Relaxed crystal structures

Ag2RhSiSe5 (I4/mmm), relaxed in r2SCAN+rVV10:
{"group": "I4/mmm", "cell": {"a": 8.358, "c": 12.467}, "sites": [["Ag", "8h", 0.2145, 0.2145, 0], ["Rh", "4c", 0, 0.5, 0], ["Si", "4d", 0, 0.5, 0.25], ["Se", "4e", 0, 0, 0.0987], ["Se", "16n", 0, 0.289, 0.3628]]}

Ag2RhSiSe5 (C2/m), relaxed in r2SCAN+rVV10:
{"group": "C2/m", "cell": {"a": 20.896, "b": 7.553, "c": 4.998, "beta": 91.62}, "sites": [["Ag", "4e", 0.25, 0.25, 0], ["Ag", "4i", 0.1648, 0, 0.6646], ["Rh", "4h", 0, 0.2489, 0.5], ["Si", "4i", 0.3694, 0, 0.4811], ["Se", "4i", 0.0358, 0, 0.7989], ["Se", "4i", 0.2646, 0, 0.3245], ["Se", "4i", 0.456, 0, 0.2163], ["Se", "8j", 0.111, 0.2427, 0.3045]]}

Ag2RhSiSe5 (P-1), relaxed in r2SCAN+rVV10:
{"group": "P-1", "cell": {"a": 6.041, "b": 5.96, "c": 11.209, "alpha": 81.97, "beta": 77.74, "gamma": 90.73}, "sites": [["Rh", "1a", 0, 0, 0], ["Rh", "1e", 0.5, 0.5, 0], ["Se", "2i", 0.5948, 0.8613, 0.0571], ["Se", "2i", 0.8538, 0.3666, 0.0593], ["Se", "2i", 0.9963, 0.8447, 0.2236], ["Se", "2i", 0.3236, 0.3564, 0.2458], ["Si", "2i", 0.0872, 0.0714, 0.3588], ["Se", "2i", 0.2186, 0.7952, 0.5011], ["Ag", "2i", 0.5839, 0.0124, 0.2988], ["Ag", "2i", 0.666, 0.5332, 0.3191]]}

Ag2RuSiSe5 (P-1), no spin, relaxed in r2SCAN+rVV10:
{"group": "P-1", "cell": {"a": 6.186, "b": 6.151, "c": 10.567, "alpha": 74.61, "beta": 81.56, "gamma": 92.34}, "sites": [["Ru", "1a", 0, 0, 0], ["Ru", "1e", 0.5, 0.5, 0], ["Se", "2i", 0.6163, 0.8468, 0.0502], ["Se", "2i", 0.8608, 0.3477, 0.0617], ["Se", "2i", 1.0305, 0.8048, 0.2343], ["Se", "2i", 0.3654, 0.3543, 0.2478], ["Si", "2i", 0.1013, 0.0648, 0.3414], ["Se", "2i", 0.2279, 0.8689, 0.5358], ["Ag", "2i", 0.5546, -0.0338, 0.2739], ["Ag", "2i", 0.6735, 0.5467, 0.3796]]}

Ag2RhSiSe5 (P-1), relaxed in r2SCAN+rVV10:
{"group": "P-1", "cell": {"a": 6.017, "b": 7.426, "c": 9.243, "alpha": 96.16, "beta": 87.95, "gamma": 90.64}, "sites": [["Rh", "1a", 0, 0, 0], ["Rh", "1c", 0, 0.5, 0], ["Se", "2i", 0.0998, 0.2755, 0.1697], ["Se", "2i", 0.1299, 0.7749, 0.1637], ["Se", "2i", 0.6217, -0.0022, 0.1065], ["Se", "2i", 0.6446, 0.5343, 0.15], ["Si", "2i", 0.4804, 0.2789, 0.2117], ["Se", "2i", 0.4977, 0.2489, 0.4513], ["Ag", "2i", 0.2079, 0.9616, 0.4241], ["Ag", "2i", 0.8359, 0.7381, 0.366]]}

Na2RhSiSe5 (P-1), no spin, relaxed in r2SCAN+rVV10:
{"group": "P-1", "cell": {"a": 5.823, "b": 7.482, "c": 10.176, "alpha": 90.79, "beta": 73.69, "gamma": 91.18}, "sites": [["Rh", "1a", 0, 0, 0], ["Rh", "1c", 0, 0.5, 0], ["Se", "2i", 0.0607, 0.2561, 0.1484], ["Se", "2i", 0.1059, 0.7541, 0.1328], ["Se", "2i", 0.5812, -0.0208, 0.16], ["Se", "2i", 0.5915, 0.5227, 0.1576], ["Si", "2i", 0.4153, 0.252, 0.2161], ["Se", "2i", 0.2521, 0.2606, 0.45], ["Na", "2i", 0.3078, 0.6497, 0.4201], ["Na", "2i", 0.8577, 1.0023, 0.3511]]}

Ag2RhSiSe5 (P21), relaxed in r2SCAN+rVV10:
{"group": "P2_1", "cell": {"a": 34.411, "b": 6.283, "c": 7.465, "beta": 90.07}, "sites": [["Rh", "2a", 0.0333, 0.0293, 0.1266], ["Rh", "2a", 0.033, 0.0269, 0.624], ["Rh", "2a", 0.106, 0.5584, 0.3783], ["Rh", "2a", 0.1036, 0.562, 0.8759], ["Se", "2a", 0.0082, 0.659, 0.1265], ["Se", "2a", 0.0082, 0.6612, 0.6244], ["Se", "2a", 0.066, 0.4113, 0.1281], ["Se", "2a", 0.0663, 0.4152, 0.6246], ["Se", "2a", 0.0778, 0.9243, 0.3771], ["Se", "2a", 0.076, 0.9223, 0.8737], ["Se", "2a", 0.1461, 0.715, 0.126], ["Se", "2a", 0.1446, 0.7128, 0.6305], ["Se", "2a", 0.1587, 0.2601, 0.381], ["Se", "2a", 0.1456, 0.23, 0.8942], ["Si", "2a", 0.1786, 0.396, 0.1175], ["Ag", "2a", 0.1942, 0.0372, 0.6589], ["Se", "2a", 0.2397, 0.4136, 0.0209], ["Se", "2a", 0.2687, 1.0694, 0.7104], ["Ag", "2a", 0.2097, 0.4984, 0.6678], ["Ag", "2a", 0.2447, 0.795, 0.9279], ["Si", "2a", 0.2969, 0.8695, 0.4945], ["Se", "2a", 0.2837, 0.5256, 0.5316], ["Se", "2a", 0.2836, 0.9974, 0.2226], ["Ag", "2a", 0.3083, 0.3996, 0.2156], ["Se", "2a", 0.3619, 0.9398, 0.5953], ["Se", "2a", 0.3585, 0.4315, -0.0625], ["Ag", "2a", 0.3515, 0.3546, 0.5656], ["Ag", "2a", 0.3331, 0.7913, 1.0457], ["Si", "2a", 0.4112, 0.86, 0.4011], ["Si", "2a", 0.4117, 0.3525, 0.0956], ["Se", "2a", 0.4135, 0.4867, 0.3909], ["Se", "2a", 0.4071, 0.9761, 0.1101], ["Se", "2a", 0.4648, 0.9717, 0.5437], ["Se", "2a", 0.4704, 0.4175, 0.9813], ["Ag", "2a", 0.4704, 0.3908, 0.6359], ["Ag", "2a", 0.4593, 0.7965, 0.8539]]}

Ag2RhSiSe5 (P21/m), relaxed in r2SCAN+rVV10:
{"group": "P2_1/m", "cell": {"a": 8.562, "b": 7.473, "c": 12.984, "beta": 100.51}, "sites": [["Ag", "2a", 0, 0, 0], ["Ag", "2b", 0.5, 0, 0], ["Ag", "2e", 0.0286, 0.25, 0.4978], ["Ag", "2e", 0.6158, 0.25, 0.1686], ["Rh", "4f", 0.3353, 0.5007, 0.3323], ["Si", "2e", 0.0321, 0.25, 0.2394], ["Si", "2e", 0.4305, 0.25, 0.7827], ["Se", "2e", 0.2813, 0.25, 0.2002], ["Se", "2e", 0.3146, 0.25, 0.9285], ["Se", "2e", 0.3641, 0.25, 0.4578], ["Se", "2e", 0.6405, 0.25, 0.5425], ["Se", "2e", 0.7039, 0.25, 0.8045], ["Se", "2e", 0.8642, 0.25, 0.0793], ["Se", "4f", 0.0379, 0.5038, 0.3383], ["Se", "4f", 0.3777, 0.5014, 0.6855]]}

Ag2RhSiSe5 (P21/m), relaxed in r2SCAN+rVV10:
{"group": "P2_1/m", "cell": {"a": 8.804, "b": 7.51, "c": 13.003, "beta": 101.62}, "sites": [["Ag", "2a", 0, 0, 0], ["Ag", "2b", 0.5, 0, 0], ["Ag", "2e", 0.0362, 0.25, 0.8169], ["Ag", "2e", 0.636, 0.25, 0.1743], ["Rh", "4f", 0.3478, 0.4996, 0.3284], ["Si", "2e", 0.0521, 0.25, 0.2309], ["Si", "2e", 0.4208, 0.25, 0.7749], ["Se", "2e", 0.2957, 0.25, 0.1941], ["Se", "2e", 0.3215, 0.25, 0.927], ["Se", "2e", 0.3674, 0.25, 0.4545], ["Se", "2e", 0.6325, 0.25, 0.5458], ["Se", "2e", 0.6864, 0.25, 0.8073], ["Se", "2e", 0.8684, 0.25, 0.0759], ["Se", "4f", 0.0557, 0.5002, 0.3272], ["Se", "4f", 0.3675, 0.5028, 0.6811]]}

Ag2RhSiSe5 (C2/m), relaxed in r2SCAN+rVV10:
{"group": "C2/m", "cell": {"a": 23.794, "b": 7.531, "c": 10.898, "beta": 119.05}, "sites": [["Rh", "8j", 0.3392, 0.2468, 0.951], ["Se", "4i", 0.263, 0, 0.9023], ["Se", "4i", 0.267, 0.5, 0.9162], ["Se", "4i", 0.4122, 0, 0.9558], ["Se", "4i", 0.4179, 0.5, 0.9844], ["Se", "8j", 0.3869, 0.2535, 0.2169], ["Se", "8j", 0.2927, 0.25, 0.6872], ["Si", "4i", 0.444, 0.5, 0.2171], ["Se", "4i", 0.5452, 0.5, 0.398], ["Si", "4i", 0.3519, 0, 0.713], ["Se", "4i", 0.4045, 0, 0.5892], ["Ag", "4h", 0.5, 0.2347, 0.5], ["Ag", "4i", 0.327, 0, 0.3314], ["Ag", "4i", 0.3638, 0.5, 0.661], ["Ag", "4i", 0.4731, 0, 0.2741]]}

Ag2RhSiSe5 (P21/m), relaxed in r2SCAN+rVV10:
{"group": "P2_1/m", "cell": {"a": 8.664, "b": 7.465, "c": 13.078, "beta": 102.37}, "sites": [["Ag", "2a", 0, 0, 0], ["Ag", "2b", 0.5, 0, 0], ["Ag", "2c", 0, 0, 0.5], ["Ag", "2e", 0.6283, 0.25, 0.1716], ["Rh", "4f", 0.3443, 0.5012, 0.3279], ["Si", "2e", 0.0418, 0.25, 0.2329], ["Si", "2e", 0.4179, 0.25, 0.7788], ["Se", "2e", 0.2878, 0.25, 0.1949], ["Se", "2e", 0.3132, 0.25, 0.9255], ["Se", "2e", 0.3622, 0.25, 0.4535], ["Se", "2e", 0.6323, 0.25, 0.5464], ["Se", "2e", 0.6887, 0.25, 0.808], ["Se", "2e", 0.8637, 0.25, 0.0751], ["Se", "4f", 0.0469, 0.5172, 0.3169], ["Se", "4f", 0.3682, 0.5034, 0.6814]]}

Ag2RhSiSe5 (Pnma), relaxed in r2SCAN+rVV10:
{"group": "Pnma", "cell": {"a": 8.639, "b": 7.455, "c": 25.531}, "sites": [["Ag", "8d", 0.1582, -0.009, 0.7502], ["Ag", "4a", 0, 0, 0], ["Ag", "4c", 0.7372, 0.25, 0.8357], ["Rh", "8d", 0.4007, 0.5011, 0.9139], ["Si", "4c", 0.1291, 0.25, 0.8655], ["Si", "4c", 0.3249, 0.25, 0.1382], ["Se", "4c", 0.3885, 0.25, 0.8471], ["Se", "4c", 0.1721, 0.25, 0.2112], ["Se", "4c", 0.3768, 0.25, 0.9767], ["Se", "4c", 0.6173, 0.25, 0.0234], ["Se", "4c", 0.5864, 0.25, 0.154], ["Se", "4c", 0.0021, 0.25, 0.7862], ["Se", "8d", 0.106, 0.5169, 0.9079], ["Se", "8d", 0.3081, 0.5046, 0.0899]]}

Ag2RhSiSe5 (C2/m), relaxed in r2SCAN+rVV10:
{"group": "C2/m", "cell": {"a": 26.207, "b": 7.476, "c": 8.649, "beta": 102.33}, "sites": [["Ag", "4e", 0.25, 0.25, 0], ["Ag", "4f", 0.25, 0.25, 0.5], ["Ag", "4g", 0, 0.1957, 0], ["Ag", "4i", 0.836, 0, 0.6284], ["Rh", "8j", 0.9142, 0.2509, 0.3429], ["Si", "4i", 0.8656, 0, 0.0417], ["Si", "4i", 0.8606, 0.5, 0.5802], ["Se", "4i", 0.8473, 0, 0.2882], ["Se", "4i", 0.7876, 0.5, 0.6857], ["Se", "4i", 0.9771, 0, 0.3644], ["Se", "4i", 0.9767, 0.5, 0.3645], ["Se", "4i", 0.8469, 0.5, 0.3085], ["Se", "4i", 0.787, 0, 0.8628], ["Se", "8j", 0.9096, 0.2621, 0.0449], ["Se", "8j", 0.9091, 0.247, 0.6302]]}

Ag2SiSe3 (Cmc21), no spin, relaxed in r2SCAN+rVV10:
{"group": "Cmc2_1", "cell": {"a": 11.91, "b": 7.337, "c": 6.635}, "sites": [["Ag", "8b", 0.1432, 0.3661, 0.475], ["Si", "4a", 0, 0.1565, -0.0628], ["Se", "4a", 0, 0.1355, 0.2979], ["Se", "8b", 0.1602, 0.2972, 0.8598]]}

Ag2RhSiSe5 (C2/m), relaxed in HSE06+D3:
{"group": "C2/m", "cell": {"a": 25.841, "b": 7.41, "c": 8.442, "beta": 103.31}, "sites": [["Ag", "4e", 0.25, 0.25, 0], ["Ag", "4f", 0.25, 0.25, 0.5], ["Ag", "4g", 0, 0.2047, 0], ["Ag", "4i", 0.8418, 0, 0.6401], ["Rh", "8j", 0.9137, 0.2512, 0.3434], ["Si", "4i", 0.8643, 0, 0.0392], ["Si", "4i", 0.8625, 0.5, 0.5885], ["Se", "4i", 0.8465, 0, 0.2906], ["Se", "4i", 0.7892, 0.5, 0.6932], ["Se", "4i", 0.9771, 0, 0.3625], ["Se", "4i", 0.9768, 0.5, 0.3628], ["Se", "4i", 0.8467, 0.5, 0.3108], ["Se", "4i", 0.7847, 0, 0.8547], ["Se", "8j", 0.9078, 0.2644, 0.0416], ["Se", "8j", 0.913, 0.2487, 0.6379]]}

Ag2RhSiSe5 (P21/m), relaxed in HSE06+D3:
{"group": "P2_1/m", "cell": {"a": 8.565, "b": 7.486, "c": 12.665, "beta": 100.8}, "sites": [["Ag", "2a", 0, 0, 0], ["Ag", "2b", 0.5, 0, 0], ["Ag", "2e", 0.0513, 0.25, 0.7939], ["Ag", "2e", 0.6351, 0.25, 0.1807], ["Rh", "4f", 0.3401, 0.4996, 0.3321], ["Si", "2e", 0.0429, 0.25, 0.2386], ["Si", "2e", 0.4274, 0.25, 0.7766], ["Se", "2e", 0.2903, 0.25, 0.1978], ["Se", "2e", 0.3188, 0.25, 0.9295], ["Se", "2e", 0.3657, 0.25, 0.4599], ["Se", "2e", 0.6374, 0.25, 0.5399], ["Se", "2e", 0.6981, 0.25, 0.8054], ["Se", "2e", 0.8659, 0.25, 0.0778], ["Se", "4f", 0.0469, 0.4944, 0.3418], ["Se", "4f", 0.3719, 0.4993, 0.6789]]}

Ag2RhSiSe5 (P-1), relaxed in r2SCAN+rVV10:
{"group": "P-1", "cell": {"a": 6.795, "b": 7.427, "c": 16.735, "alpha": 78.76, "beta": 88.78, "gamma": 74.27}, "sites": [["Ag", "2i", 0.0325, 0.2338, 0.2927], ["Ag", "2i", 0.3086, 0.4347, 0.1861], ["Ag", "2i", 0.3333, 0.0303, 0.1915], ["Ag", "2i", 0.4007, 0.8939, 0.3665], ["Rh", "2i", 0.1659, 0.3593, 0.9306], ["Rh", "2i", 0.1656, 0.8672, 0.9274], ["Si", "2i", 0.0822, 0.2174, 0.7216], ["Si", "2i", 0.135, 0.1324, 0.4991], ["Se", "2i", 0.0938, 0.8213, 0.0724], ["Se", "2i", 0.0901, 0.3187, 0.0778], ["Se", "2i", 0.2036, 0.3019, 0.5919], ["Se", "2i", 0.2073, 0.8033, 0.5362], ["Se", "2i", 0.2065, 0.4205, 0.7785], ["Se", "2i", 0.2402, 0.9056, 0.7734], ["Se", "2i", 0.2651, 0.7057, 0.2764], ["Se", "2i", 0.315, 0.2379, 0.3957], ["Se", "2i", 0.415, 0.5502, 0.9336], ["Se", "2i", 0.4134, 0.05, 0.9335]]}

Ag2RhSiSe5 (P-1), relaxed in HSE06+D3:
{"group": "P-1", "cell": {"a": 6.701, "b": 7.35, "c": 16.317, "alpha": 78.19, "beta": 88.27, "gamma": 74.5}, "sites": [["Ag", "2i", 0.0076, 0.2472, 0.2926], ["Ag", "2i", 0.3069, 0.4485, 0.1881], ["Ag", "2i", 0.3392, 0.0362, 0.1977], ["Ag", "2i", 0.4154, 0.7994, 0.4016], ["Rh", "2i", 0.1681, 0.3596, 0.9303], ["Rh", "2i", 0.1685, 0.8681, 0.9262], ["Si", "2i", 0.0931, 0.2169, 0.7186], ["Si", "2i", 0.1398, 0.1352, 0.4929], ["Se", "2i", 0.0908, 0.8217, 0.0732], ["Se", "2i", 0.0873, 0.3183, 0.0799], ["Se", "2i", 0.1835, 0.3263, 0.5818], ["Se", "2i", 0.2035, 0.8077, 0.5467], ["Se", "2i", 0.2274, 0.4132, 0.7769], ["Se", "2i", 0.2606, 0.9064, 0.7713], ["Se", "2i", 0.2548, 0.7174, 0.2778], ["Se", "2i", 0.3368, 0.1958, 0.3846], ["Se", "2i", 0.4167, 0.5508, 0.9336], ["Se", "2i", 0.4176, 0.0512, 0.9334]]}
